Relaxed structures from a DFT study of SiH3(NEt2) adsorbed on bare cubic TaN(100), distorted

They can include metastable forms and reference structures, such as a clean host or a free molecule. Learned potentials proposed many of the starting structures, and made any amorphous part.

A slab (C4H13N49SiTa48), relaxed in r2SCAN+rVV10 with the first 32 atoms held:
115
Lattice="12.4087 0 0 0 12.4087 0 0 0 26" pbc="T T F"
N 0 0 5
N 3.102 0 5
N 6.204 0 5
N 9.306 0 5
Ta 1.551 1.551 5
Ta 4.653 1.551 5
Ta 7.755 1.551 5
Ta 10.858 1.551 5
N 0 3.102 5
N 3.102 3.102 5
N 6.204 3.102 5
N 9.306 3.102 5
Ta 1.551 4.653 5
Ta 4.653 4.653 5
Ta 7.755 4.653 5
Ta 10.858 4.653 5
N 0 6.204 5
N 3.102 6.204 5
N 6.204 6.204 5
N 9.306 6.204 5
Ta 1.551 7.755 5
Ta 4.653 7.755 5
Ta 7.755 7.755 5
Ta 10.858 7.755 5
N 0 9.306 5
N 3.102 9.306 5
N 6.204 9.306 5
N 9.306 9.306 5
Ta 1.551 10.858 5
Ta 4.653 10.858 5
Ta 7.755 10.858 5
Ta 10.858 10.858 5
N 4.602 1.356 7.135
N 1.603 1.717 7.095
N 7.789 1.722 7.104
Ta 3.284 3.119 7.135
Ta 9.47 3.12 7.145
N 1.586 4.489 7.103
N 7.762 4.472 7.073
N 4.659 4.842 7.123
N 10.855 4.832 7.139
Ta 9.134 6.19 7.12
N 4.662 7.564 7.119
N 10.843 7.555 7.142
N 1.605 7.926 7.103
N 7.775 7.914 7.106
Ta 3.295 9.299 7.141
N 1.596 10.677 7.106
N 7.808 10.681 7.096
N 10.809 11.034 7.144
N 4.614 11.053 7.118
Ta 9.107 0.002 7.16
N 10.814 1.367 7.156
Ta 6.11 3.089 7.206
Ta 12.33 3.083 7.206
Ta 0.144 6.215 7.2
Ta 2.938 6.203 7.159
Ta 6.378 6.2 7.243
Ta 6.125 9.312 7.204
Ta 9.489 9.268 7.15
Ta 12.331 9.308 7.191
Ta 0.113 12.402 7.191
Ta 2.9 12.401 7.16
Ta 6.322 12.405 7.186
Ta 1.453 1.599 9.215
Ta 4.779 1.649 9.249
Ta 7.643 1.645 9.221
Ta 1.476 4.537 9.215
Ta 4.78 4.539 9.236
Ta 11.069 4.459 9.246
Ta 1.439 7.832 9.215
Ta 4.755 7.882 9.23
Ta 10.996 10.75 9.24
Ta 1.442 10.784 9.221
Ta 4.743 10.785 9.233
Ta 7.621 10.806 9.21
Ta 11.003 1.619 9.25
Ta 7.631 4.548 9.272
N 3.084 6.199 9.305
Ta 7.573 7.923 9.317
Ta 11.02 7.871 9.276
N 3.081 12.403 9.319
N 9.277 12.404 9.299
N 3.132 3.08 9.432
N 9.352 3.074 9.409
N 9.329 6.188 9.359
N 3.108 9.318 9.423
N 9.321 9.334 9.375
N 0.004 6.166 9.499
N 6.142 6.217 9.486
N 6.169 0.014 9.554
N 12.385 12.392 9.569
N 6.183 3.076 9.948
N 0.054 9.333 9.934
N 0.06 3.053 9.953
N 6.128 9.38 9.95
H 8.1 5.053 11.134
Si 9.266 6.249 11.096
H 10.464 7.401 11.13
N 8.071 7.482 11.671
H 6.44 6.174 11.807
H 9.407 9.099 11.755
H 10.152 5.364 11.923
H 7.05 10.003 12.169
C 6.899 6.945 12.42
C 8.702 8.618 12.429
H 6.167 7.752 12.508
C 7.729 9.66 12.952
H 9.288 8.213 13.262
H 8.303 10.517 13.31
H 7.968 5.556 13.69
C 7.247 6.373 13.784
H 7.122 9.3 13.784
H 6.347 5.966 14.248
H 7.663 7.118 14.463

A slab (C4H13N49SiTa48), relaxed in r2SCAN+rVV10 with the first 32 atoms held:
115
Lattice="12.4087 0 0 0 12.4087 0 0 0 26" pbc="T T F"
N 0 0 5
N 3.102 0 5
N 6.204 0 5
N 9.306 0 5
Ta 1.551 1.551 5
Ta 4.653 1.551 5
Ta 7.755 1.551 5
Ta 10.858 1.551 5
N 0 3.102 5
N 3.102 3.102 5
N 6.204 3.102 5
N 9.306 3.102 5
Ta 1.551 4.653 5
Ta 4.653 4.653 5
Ta 7.755 4.653 5
Ta 10.858 4.653 5
N 0 6.204 5
N 3.102 6.204 5
N 6.204 6.204 5
N 9.306 6.204 5
Ta 1.551 7.755 5
Ta 4.653 7.755 5
Ta 7.755 7.755 5
Ta 10.858 7.755 5
N 0 9.306 5
N 3.102 9.306 5
N 6.204 9.306 5
N 9.306 9.306 5
Ta 1.551 10.858 5
Ta 4.653 10.858 5
Ta 7.755 10.858 5
Ta 10.858 10.858 5
Ta 9.148 0.008 7.112
N 4.616 1.381 7.095
N 10.839 1.373 7.126
N 7.753 1.728 7.136
N 1.564 1.758 7.106
Ta 3.292 3.123 7.121
Ta 9.441 3.105 7.122
N 1.529 4.451 7.085
N 7.751 4.482 7.124
N 4.654 4.836 7.113
N 10.848 4.834 7.128
Ta 9.151 6.207 7.113
N 4.609 7.562 7.096
N 10.851 7.585 7.145
N 1.638 7.921 7.105
N 7.784 7.943 7.121
Ta 9.481 9.309 7.113
N 1.629 10.682 7.114
N 7.787 10.68 7.138
N 4.608 11.048 7.106
N 10.844 11.032 7.148
Ta 2.909 0.033 7.158
Ta 6.025 3.101 7.227
Ta 2.912 6.15 7.179
Ta 0.146 6.216 7.206
Ta 6.301 6.216 7.224
Ta 3.34 9.305 7.152
Ta 6.077 9.309 7.187
Ta 12.348 9.304 7.21
Ta 0.132 12.397 7.212
Ta 6.291 12.406 7.217
Ta 12.278 3.105 7.253
Ta 1.384 1.4 9.207
Ta 7.622 1.433 9.241
Ta 10.904 1.623 9.213
Ta 10.959 4.55 9.215
Ta 1.442 4.699 9.246
Ta 7.664 4.795 9.229
Ta 4.788 7.706 9.212
Ta 7.679 7.683 9.231
Ta 1.433 7.837 9.222
Ta 10.996 7.845 9.244
Ta 10.982 10.721 9.247
Ta 1.424 10.764 9.229
Ta 4.773 10.971 9.23
Ta 7.631 10.98 9.25
Ta 4.802 1.444 9.278
Ta 4.852 4.822 9.315
N 3.141 9.309 9.34
N 9.322 9.299 9.35
N 3.107 3.082 9.376
N 9.298 3.107 9.357
N 9.32 6.221 9.356
N 3.097 6.25 9.364
N 3.055 12.371 9.401
N 9.291 12.402 9.361
N 6.264 3.121 9.479
N 6.246 9.328 9.542
N 0.058 3.049 9.628
N 12.358 6.216 9.584
N 12.319 12.361 9.614
N 6.281 6.291 9.934
N 0.021 9.288 9.956
N 6.232 12.381 9.987
Si 3.171 3.159 11.116
H 1.966 4.34 11.111
H 4.315 1.963 11.162
N 4.356 4.407 11.672
H 3.031 6.029 11.731
H 5.99 3.102 11.816
H 2.265 2.328 11.972
H 5.381 6.934 12.162
C 5.532 3.878 12.424
C 3.726 5.551 12.418
H 6.262 4.688 12.502
C 4.699 6.593 12.943
H 3.13 5.154 13.248
H 4.123 7.451 13.297
H 4.475 2.493 13.709
C 5.188 3.318 13.793
H 5.3 6.234 13.779
H 6.092 2.925 14.262
H 4.766 4.068 14.463

A slab (C4H13N49SiTa48), relaxed in r2SCAN+rVV10 with the first 32 atoms held:
115
Lattice="12.4087 0 0 0 12.4087 0 0 0 26" pbc="T T F"
N 0 0 5
N 3.102 0 5
N 6.204 0 5
N 9.306 0 5
Ta 1.551 1.551 5
Ta 4.653 1.551 5
Ta 7.755 1.551 5
Ta 10.858 1.551 5
N 0 3.102 5
N 3.102 3.102 5
N 6.204 3.102 5
N 9.306 3.102 5
Ta 1.551 4.653 5
Ta 4.653 4.653 5
Ta 7.755 4.653 5
Ta 10.858 4.653 5
N 0 6.204 5
N 3.102 6.204 5
N 6.204 6.204 5
N 9.306 6.204 5
Ta 1.551 7.755 5
Ta 4.653 7.755 5
Ta 7.755 7.755 5
Ta 10.858 7.755 5
N 0 9.306 5
N 3.102 9.306 5
N 6.204 9.306 5
N 9.306 9.306 5
Ta 1.551 10.858 5
Ta 4.653 10.858 5
Ta 7.755 10.858 5
Ta 10.858 10.858 5
N 4.608 1.36 7.106
N 10.843 1.376 7.147
N 1.63 1.727 7.114
N 7.788 1.728 7.138
Ta 9.481 3.101 7.113
N 1.639 4.488 7.105
N 7.784 4.465 7.121
N 4.611 4.847 7.096
N 10.851 4.824 7.145
Ta 9.151 6.201 7.114
N 4.655 7.572 7.112
N 10.848 7.575 7.128
N 7.751 7.926 7.124
N 1.528 7.957 7.084
Ta 3.292 9.284 7.121
Ta 9.44 9.305 7.123
N 1.564 10.65 7.106
N 7.752 10.68 7.137
N 4.616 11.026 7.095
N 10.84 11.036 7.126
Ta 9.148 12.398 7.112
Ta 0.132 0.011 7.212
Ta 6.291 0.002 7.217
Ta 3.34 3.104 7.152
Ta 6.077 3.099 7.188
Ta 12.349 3.104 7.209
Ta 0.146 6.193 7.206
Ta 6.303 6.193 7.225
Ta 2.913 6.26 7.181
Ta 6.024 9.307 7.227
Ta 2.909 12.376 7.158
Ta 12.278 9.304 7.253
Ta 4.774 1.436 9.23
Ta 1.424 1.645 9.229
Ta 10.983 1.689 9.247
Ta 1.434 4.571 9.222
Ta 10.997 4.564 9.244
Ta 4.787 4.702 9.211
Ta 7.682 4.725 9.23
Ta 7.665 7.615 9.228
Ta 1.445 7.71 9.246
Ta 10.959 7.858 9.215
Ta 10.903 10.785 9.212
Ta 1.383 11.008 9.207
Ta 7.622 10.975 9.241
Ta 7.631 1.426 9.25
N 3.142 3.099 9.341
N 9.322 3.11 9.35
Ta 4.85 7.586 9.314
Ta 4.802 10.964 9.279
N 3.055 0.037 9.4
N 9.291 0.006 9.361
N 3.097 6.156 9.366
N 9.322 6.187 9.357
N 3.107 9.328 9.377
N 9.297 9.301 9.358
N 6.248 3.081 9.541
N 6.264 9.287 9.479
N 12.319 0.048 9.611
N 12.359 6.193 9.583
N 0.059 9.36 9.628
N 6.281 6.117 9.928
N 6.232 0.027 9.99
N 0.021 3.121 9.958
H 1.968 8.069 11.111
Si 3.173 9.251 11.117
H 4.318 10.445 11.163
H 3.022 6.388 11.743
N 4.358 8.002 11.672
H 5.99 9.31 11.814
H 2.268 10.081 11.974
H 5.368 5.462 12.145
C 3.728 6.86 12.423
C 5.537 8.528 12.419
H 6.271 7.721 12.486
C 4.7 5.811 12.934
H 4.122 4.96 13.3
H 3.146 7.26 13.261
H 4.478 9.894 13.722
H 5.319 6.166 13.76
C 5.203 9.079 13.795
H 6.108 9.482 14.254
H 4.798 8.321 14.467

A slab (C4H13N49SiTa48), relaxed in r2SCAN+rVV10 with the first 32 atoms held:
115
Lattice="12.4087 0 0 0 12.4087 0 0 0 26" pbc="T T F"
N 0 0 5
N 3.102 0 5
N 6.204 0 5
N 9.306 0 5
Ta 1.551 1.551 5
Ta 4.653 1.551 5
Ta 7.755 1.551 5
Ta 10.858 1.551 5
N 0 3.102 5
N 3.102 3.102 5
N 6.204 3.102 5
N 9.306 3.102 5
Ta 1.551 4.653 5
Ta 4.653 4.653 5
Ta 7.755 4.653 5
Ta 10.858 4.653 5
N 0 6.204 5
N 3.102 6.204 5
N 6.204 6.204 5
N 9.306 6.204 5
Ta 1.551 7.755 5
Ta 4.653 7.755 5
Ta 7.755 7.755 5
Ta 10.858 7.755 5
N 0 9.306 5
N 3.102 9.306 5
N 6.204 9.306 5
N 9.306 9.306 5
Ta 1.551 10.858 5
Ta 4.653 10.858 5
Ta 7.755 10.858 5
Ta 10.858 10.858 5
Ta 9.139 0 7.117
N 4.577 1.372 7.112
N 1.609 1.736 7.101
N 7.763 1.729 7.143
Ta 9.454 3.114 7.12
N 1.591 4.482 7.107
N 7.742 4.468 7.07
N 10.858 4.819 7.147
N 4.677 4.861 7.095
Ta 9.165 6.189 7.118
N 4.673 7.543 7.099
N 10.854 7.575 7.147
N 1.602 7.922 7.111
N 7.759 7.925 7.095
Ta 3.308 9.281 7.148
Ta 9.469 9.284 7.126
N 1.605 10.664 7.107
N 7.767 10.677 7.131
N 4.591 11.034 7.111
N 10.827 11.027 7.147
Ta 6.276 0.003 7.215
N 10.829 1.376 7.152
Ta 3.299 3.134 7.15
Ta 6.06 3.099 7.223
Ta 12.33 3.086 7.216
Ta 0.151 6.208 7.198
Ta 2.928 6.2 7.154
Ta 6.071 9.302 7.221
Ta 12.332 9.31 7.206
Ta 0.121 12.403 7.193
Ta 2.877 12.405 7.153
Ta 6.391 6.202 7.293
Ta 7.641 1.445 9.238
Ta 4.779 1.488 9.233
Ta 1.46 1.611 9.222
Ta 11 1.631 9.248
Ta 1.468 4.548 9.218
Ta 11.069 4.457 9.25
Ta 4.699 4.593 9.193
Ta 1.422 7.842 9.223
Ta 4.682 7.797 9.191
Ta 11.001 10.747 9.246
Ta 1.45 10.78 9.227
Ta 4.768 10.942 9.23
Ta 7.642 10.997 9.227
N 9.307 0.005 9.347
N 9.335 3.09 9.346
Ta 7.649 4.705 9.268
N 3.058 6.204 9.343
Ta 7.578 7.77 9.288
Ta 11.021 7.896 9.28
N 9.308 9.329 9.32
N 3.141 3.063 9.436
N 9.366 6.202 9.392
N 3.124 9.332 9.409
N 3.077 12.407 9.357
N 12.405 6.176 9.497
N 6.239 3.088 9.587
N 6.061 6.199 9.574
N 6.201 9.359 9.588
N 12.389 12.397 9.562
N 6.184 0.008 9.925
N 0.062 3.055 9.954
N 0.06 9.348 9.96
H 8.09 5.077 11.128
Si 9.282 6.286 11.134
H 10.452 7.439 11.177
N 8.023 7.484 11.648
H 9.296 9.152 11.667
H 6.457 6.104 11.861
H 10.094 5.407 12.03
H 6.884 9.974 11.959
C 6.875 6.932 12.426
C 8.59 8.687 12.351
H 6.101 7.704 12.465
C 7.56 9.718 12.779
H 8.082 10.628 13.08
H 9.163 8.354 13.223
H 6.952 9.393 13.624
H 8.019 5.694 13.781
C 7.244 6.464 13.823
H 6.366 6.023 14.3
H 7.598 7.272 14.462

A slab (C4H13N49SiTa48), relaxed in r2SCAN+rVV10 with the first 32 atoms held:
115
Lattice="12.4087 0 0 0 12.4087 0 0 0 26" pbc="T T F"
N 0 0 5
N 3.102 0 5
N 6.204 0 5
N 9.306 0 5
Ta 1.551 1.551 5
Ta 4.653 1.551 5
Ta 7.755 1.551 5
Ta 10.858 1.551 5
N 0 3.102 5
N 3.102 3.102 5
N 6.204 3.102 5
N 9.306 3.102 5
Ta 1.551 4.653 5
Ta 4.653 4.653 5
Ta 7.755 4.653 5
Ta 10.858 4.653 5
N 0 6.204 5
N 3.102 6.204 5
N 6.204 6.204 5
N 9.306 6.204 5
Ta 1.551 7.755 5
Ta 4.653 7.755 5
Ta 7.755 7.755 5
Ta 10.858 7.755 5
N 0 9.306 5
N 3.102 9.306 5
N 6.204 9.306 5
N 9.306 9.306 5
Ta 1.551 10.858 5
Ta 4.653 10.858 5
Ta 7.755 10.858 5
Ta 10.858 10.858 5
N 7.679 10.678 7.032
N 4.675 11.031 7.032
N 4.641 1.358 7.14
N 10.841 1.356 7.128
N 1.608 1.731 7.107
N 7.827 1.692 7.108
Ta 3.311 3.099 7.112
Ta 9.497 3.105 7.132
N 1.598 4.485 7.108
N 7.808 4.486 7.097
N 4.649 4.843 7.133
N 10.843 4.857 7.123
Ta 9.121 6.242 7.141
N 4.654 7.58 7.055
N 10.813 7.625 7.143
N 1.609 7.933 7.109
N 7.738 7.952 7.08
N 1.59 10.683 7.107
N 10.883 11.026 7.145
Ta 6.128 3.096 7.202
Ta 12.327 3.104 7.212
Ta 0.133 6.227 7.197
Ta 2.93 6.214 7.154
Ta 3.307 9.316 7.177
Ta 12.331 9.308 7.215
Ta 9.395 9.364 7.152
Ta 9.143 12.339 7.165
Ta 0.147 12.406 7.2
Ta 2.932 12.395 7.154
Ta 6.351 6.234 7.259
Ta 6.34 12.375 7.267
Ta 6.048 9.306 7.405
Ta 1.464 1.595 9.208
Ta 7.645 1.64 9.228
Ta 10.977 1.631 9.221
Ta 4.801 1.651 9.246
Ta 4.793 4.526 9.242
Ta 1.45 4.619 9.207
Ta 7.652 4.568 9.219
Ta 10.978 4.559 9.217
Ta 1.442 7.836 9.219
Ta 11.012 7.88 9.245
Ta 1.457 10.775 9.224
N 3.086 0.019 9.33
N 9.364 0.061 9.337
N 3.074 6.199 9.315
N 9.334 6.165 9.321
Ta 7.737 7.605 9.334
Ta 4.683 7.813 9.323
Ta 11.025 10.756 9.252
Ta 7.821 10.968 9.335
N 3.128 3.103 9.393
N 9.334 3.1 9.412
N 3.065 9.302 9.433
N 9.341 9.298 9.361
Ta 4.657 10.852 9.35
N 6.173 0.033 9.541
N 6.133 6.151 9.512
N 12.403 0.001 9.567
N 12.381 6.211 9.554
N 6.311 9.332 9.708
N 0.045 3.101 9.805
N 6.217 3.098 9.977
N 0.034 9.311 9.973
H 4.713 10.615 11.149
H 7.887 11.037 11.134
H 4.883 8.002 11.232
H 8.376 4.998 11.478
N 7.56 7.656 11.542
Si 6.136 9.127 11.549
H 9.02 9.14 11.733
H 6.109 6.178 11.814
H 9.628 7.507 11.978
C 8.79 8.186 12.205
C 7.022 6.506 12.307
C 7.97 5.328 12.449
H 7.454 4.478 12.898
H 8.85 5.559 13.051
H 6.727 6.847 13.307
C 8.703 8.405 13.709
H 9.614 8.91 14.037
H 7.855 9.044 13.96
H 8.619 7.478 14.277

A slab (C4H13N49SiTa48), relaxed in rev-vdW-DF2 with the first 32 atoms held:
115
Lattice="12.4534 0 0 0 12.4534 0 0 0 26.0936" pbc="T T F"
N 0 0 5.018
N 3.113 0 5.018
N 6.226 0 5.018
N 9.339 0 5.018
Ta 1.557 1.557 5.018
Ta 4.67 1.557 5.018
Ta 7.783 1.557 5.018
Ta 10.897 1.557 5.018
N 0 3.113 5.018
N 3.113 3.113 5.018
N 6.226 3.113 5.018
N 9.339 3.113 5.018
Ta 1.557 4.67 5.018
Ta 4.67 4.67 5.018
Ta 7.783 4.67 5.018
Ta 10.897 4.67 5.018
N 0 6.226 5.018
N 3.113 6.226 5.018
N 6.226 6.226 5.018
N 9.339 6.226 5.018
Ta 1.557 7.783 5.018
Ta 4.67 7.783 5.018
Ta 7.783 7.783 5.018
Ta 10.897 7.783 5.018
N 0 9.339 5.018
N 3.113 9.339 5.018
N 6.226 9.339 5.018
N 9.339 9.339 5.018
Ta 1.557 10.897 5.018
Ta 4.67 10.897 5.018
Ta 7.783 10.897 5.018
Ta 10.897 10.897 5.018
N 1.581 1.721 7.144
N 7.791 1.733 7.148
N 1.577 4.502 7.145
N 7.77 4.49 7.095
N 4.673 7.603 7.147
N 10.889 7.595 7.146
N 7.772 7.949 7.118
N 1.573 7.953 7.148
N 7.799 10.715 7.137
Ta 6.337 0 7.233
Ta 9.157 0 7.167
N 4.635 1.374 7.166
N 10.857 1.385 7.177
Ta 3.27 3.12 7.177
Ta 9.483 3.131 7.18
Ta 12.353 3.1 7.238
N 4.671 4.85 7.151
N 10.882 4.844 7.163
Ta 0.124 6.229 7.232
Ta 2.957 6.228 7.173
Ta 9.172 6.22 7.159
Ta 3.268 9.34 7.179
Ta 9.492 9.3 7.19
Ta 12.342 9.34 7.242
N 1.566 10.723 7.157
N 4.646 11.075 7.153
N 10.854 11.06 7.17
Ta 0.098 12.449 7.239
Ta 2.935 12.447 7.173
Ta 6.105 3.107 7.259
Ta 6.392 6.224 7.269
Ta 6.111 9.339 7.259
Ta 7.696 10.931 9.241
Ta 1.489 1.552 9.261
Ta 4.756 1.622 9.289
Ta 7.712 1.579 9.257
Ta 11.007 1.602 9.287
Ta 11.086 4.489 9.277
Ta 1.511 4.609 9.256
Ta 4.742 4.582 9.268
Ta 7.683 4.617 9.302
Ta 1.474 7.797 9.255
Ta 4.711 7.874 9.259
Ta 7.621 7.899 9.332
Ta 11.016 7.888 9.302
Ta 10.994 10.83 9.28
Ta 1.477 10.878 9.268
Ta 4.715 10.854 9.275
N 9.32 0.001 9.393
N 3.092 6.222 9.392
N 9.364 6.213 9.432
N 9.333 9.374 9.42
N 3.098 12.449 9.41
N 3.128 3.091 9.493
N 9.371 3.092 9.454
N 6.151 6.235 9.523
N 3.104 9.351 9.484
N 6.19 0.014 9.63
N 12.441 6.191 9.551
N 12.431 12.439 9.638
N 6.189 9.408 9.748
N 0.077 3.061 9.833
N 6.233 3.092 9.766
N 0.059 9.362 9.777
H 8.102 5.075 11.179
Si 9.286 6.295 11.185
H 10.485 7.469 11.192
N 8.041 7.533 11.695
H 6.429 6.184 11.834
H 9.374 9.165 11.78
H 10.111 5.459 12.121
H 6.995 10.082 12.08
C 6.864 6.984 12.441
C 8.642 8.696 12.447
H 6.105 7.781 12.496
C 7.642 9.75 12.906
H 9.201 8.312 13.318
H 8.202 10.624 13.271
H 6.994 9.406 13.724
H 7.939 5.642 13.779
C 7.192 6.45 13.831
H 6.281 6.029 14.281
H 7.572 7.226 14.51

A slab (C4H13N49SiTa48), relaxed in vdW-DF2 with the first 32 atoms held:
115
Lattice="12.7711 0 0 0 12.7711 0 0 0 26.7592" pbc="T T F"
N 0 0 5.146
N 3.193 0 5.146
N 6.385 0 5.146
N 9.578 0 5.146
Ta 1.596 1.596 5.146
Ta 4.789 1.596 5.146
Ta 7.981 1.596 5.146
Ta 11.175 1.596 5.146
N 0 3.193 5.146
N 3.193 3.193 5.146
N 6.385 3.193 5.146
N 9.578 3.193 5.146
Ta 1.596 4.789 5.146
Ta 4.789 4.789 5.146
Ta 7.981 4.789 5.146
Ta 11.175 4.789 5.146
N 0 6.385 5.146
N 3.193 6.385 5.146
N 6.385 6.385 5.146
N 9.578 6.385 5.146
Ta 1.596 7.981 5.146
Ta 4.789 7.981 5.146
Ta 7.981 7.981 5.146
Ta 11.175 7.981 5.146
N 0 9.578 5.146
N 3.193 9.578 5.146
N 6.385 9.578 5.146
N 9.578 9.578 5.146
Ta 1.596 11.175 5.146
Ta 4.789 11.175 5.146
Ta 7.981 11.175 5.146
Ta 11.175 11.175 5.146
N 7.817 4.608 7.201
N 1.684 1.76 7.312
N 8.002 1.764 7.342
Ta 3.395 3.21 7.332
N 1.634 4.655 7.347
N 4.805 4.98 7.35
N 8.062 8.075 7.328
N 1.711 8.174 7.326
Ta 3.438 9.55 7.348
N 1.659 10.999 7.326
N 8.087 10.97 7.305
N 4.737 11.366 7.337
Ta 0.102 0.018 7.394
Ta 9.355 0.01 7.378
N 4.712 1.361 7.363
N 11.081 1.513 7.376
Ta 6.25 3.149 7.446
Ta 9.611 3.338 7.43
N 11.261 4.915 7.354
Ta 9.439 6.231 7.382
Ta 0.141 6.44 7.401
Ta 3.03 6.39 7.381
N 11.084 7.721 7.404
N 4.812 7.777 7.353
Ta 9.823 9.528 7.352
Ta 6.34 9.569 7.431
Ta 12.75 9.572 7.409
N 11.114 11.375 7.364
Ta 6.496 12.745 7.386
Ta 2.971 12.767 7.39
Ta 12.743 3.157 7.489
Ta 6.55 6.38 7.524
N 9.521 0 9.524
Ta 1.463 1.641 9.532
Ta 7.856 1.742 9.54
Ta 1.511 4.622 9.539
N 3.156 6.378 9.526
Ta 1.467 8.07 9.518
Ta 4.914 8.153 9.547
Ta 11.343 11.017 9.531
Ta 1.463 11.064 9.528
Ta 4.905 11.098 9.529
Ta 7.826 11.143 9.489
N 3.144 12.755 9.547
Ta 4.931 1.727 9.556
Ta 11.322 1.674 9.556
Ta 11.41 4.548 9.561
Ta 4.955 4.676 9.561
Ta 7.917 4.712 9.602
Ta 11.376 8.094 9.579
Ta 7.78 8.188 9.62
N 9.608 9.597 9.61
N 9.636 3.128 9.742
N 3.227 3.17 9.679
N 0.029 6.315 9.744
N 9.636 6.364 9.711
N 3.201 9.602 9.665
N 6.345 0.04 9.8
N 6.305 6.42 9.787
N 12.731 12.742 9.807
N 0.058 3.124 10.317
N 6.364 3.191 10.268
N 0.065 9.601 10.298
N 6.307 9.677 10.307
H 8.36 5.226 11.446
Si 9.556 6.473 11.463
H 10.769 7.618 11.454
N 8.332 7.703 12.056
H 6.682 6.382 12.206
H 9.661 9.355 12.15
H 10.351 5.63 12.395
H 7.306 10.266 12.626
C 7.149 7.139 12.827
C 8.974 8.862 12.831
H 6.421 7.944 12.941
C 7.995 9.906 13.392
H 9.574 8.451 13.651
H 8.579 10.754 13.757
H 8.196 5.694 14.092
C 7.5 6.53 14.196
H 7.405 9.529 14.229
H 6.587 6.145 14.657
H 7.937 7.258 14.882

A slab (C4H13N49SiTa48), relaxed in rev-vdW-DF2 with the first 32 atoms held:
115
Lattice="12.4534 0 0 0 12.4534 0 0 0 26.0936" pbc="T T F"
N 0 0 5.018
N 3.113 0 5.018
N 6.226 0 5.018
N 9.339 0 5.018
Ta 1.557 1.557 5.018
Ta 4.67 1.557 5.018
Ta 7.783 1.557 5.018
Ta 10.897 1.557 5.018
N 0 3.113 5.018
N 3.113 3.113 5.018
N 6.226 3.113 5.018
N 9.339 3.113 5.018
Ta 1.557 4.67 5.018
Ta 4.67 4.67 5.018
Ta 7.783 4.67 5.018
Ta 10.897 4.67 5.018
N 0 6.226 5.018
N 3.113 6.226 5.018
N 6.226 6.226 5.018
N 9.339 6.226 5.018
Ta 1.557 7.783 5.018
Ta 4.67 7.783 5.018
Ta 7.783 7.783 5.018
Ta 10.897 7.783 5.018
N 0 9.339 5.018
N 3.113 9.339 5.018
N 6.226 9.339 5.018
N 9.339 9.339 5.018
Ta 1.557 10.897 5.018
Ta 4.67 10.897 5.018
Ta 7.783 10.897 5.018
Ta 10.897 10.897 5.018
N 10.862 1.372 7.149
N 7.813 4.491 7.138
N 10.863 4.856 7.143
N 10.853 7.616 7.147
N 4.694 7.654 7.084
N 7.754 7.975 7.105
N 7.747 10.709 7.067
N 4.703 11.026 7.063
N 10.864 11.065 7.146
N 4.65 1.38 7.172
N 1.582 1.704 7.164
N 7.817 1.73 7.154
Ta 3.261 3.114 7.151
Ta 6.123 3.112 7.241
Ta 9.53 3.114 7.181
Ta 12.322 3.113 7.215
N 1.58 4.522 7.164
N 4.657 4.846 7.166
Ta 2.989 6.266 7.167
Ta 9.139 6.256 7.184
N 1.546 7.96 7.166
Ta 3.257 9.347 7.205
Ta 9.46 9.345 7.196
Ta 12.303 9.338 7.232
N 1.535 10.718 7.162
Ta 2.988 12.408 7.17
Ta 9.14 12.42 7.195
Ta 0.093 6.238 7.256
Ta 6.363 6.259 7.269
Ta 0.094 12.446 7.253
Ta 6.356 12.417 7.266
Ta 6.093 9.346 7.444
Ta 1.466 1.473 9.266
Ta 10.986 1.515 9.257
Ta 4.775 1.647 9.275
Ta 7.687 1.61 9.266
Ta 4.763 4.562 9.271
Ta 7.693 4.618 9.253
Ta 10.994 4.704 9.252
Ta 1.458 4.761 9.267
Ta 1.461 7.724 9.271
Ta 10.993 7.767 9.261
Ta 10.997 10.929 9.263
Ta 1.465 10.952 9.27
N 3.097 0.034 9.431
N 9.353 0.058 9.433
N 3.107 3.112 9.406
N 9.38 3.113 9.421
N 3.1 6.205 9.416
N 9.346 6.182 9.42
Ta 7.757 7.676 9.384
Ta 4.677 7.842 9.366
N 3.026 9.339 9.438
N 9.366 9.336 9.394
Ta 4.639 10.891 9.384
Ta 7.807 10.981 9.374
N 6.157 6.181 9.535
N 6.182 0.034 9.559
N 0.036 3.112 9.586
N 0.007 9.343 9.634
N 6.288 9.37 9.739
N 6.251 3.113 9.844
N 12.424 6.235 9.793
N 12.433 12.45 9.799
H 4.685 10.664 11.197
H 7.808 11.01 11.196
H 4.863 8.041 11.276
H 8.339 4.995 11.595
N 7.588 7.733 11.599
Si 6.122 9.209 11.612
H 9.065 9.215 11.764
H 6.128 6.247 11.863
H 9.659 7.575 12.072
C 8.816 8.272 12.265
C 7.037 6.589 12.373
C 7.98 5.407 12.562
H 7.462 4.593 13.09
H 8.89 5.663 13.123
H 6.716 6.949 13.368
C 8.709 8.54 13.765
H 7.864 9.208 13.987
H 9.631 9.042 14.096
H 8.597 7.627 14.365
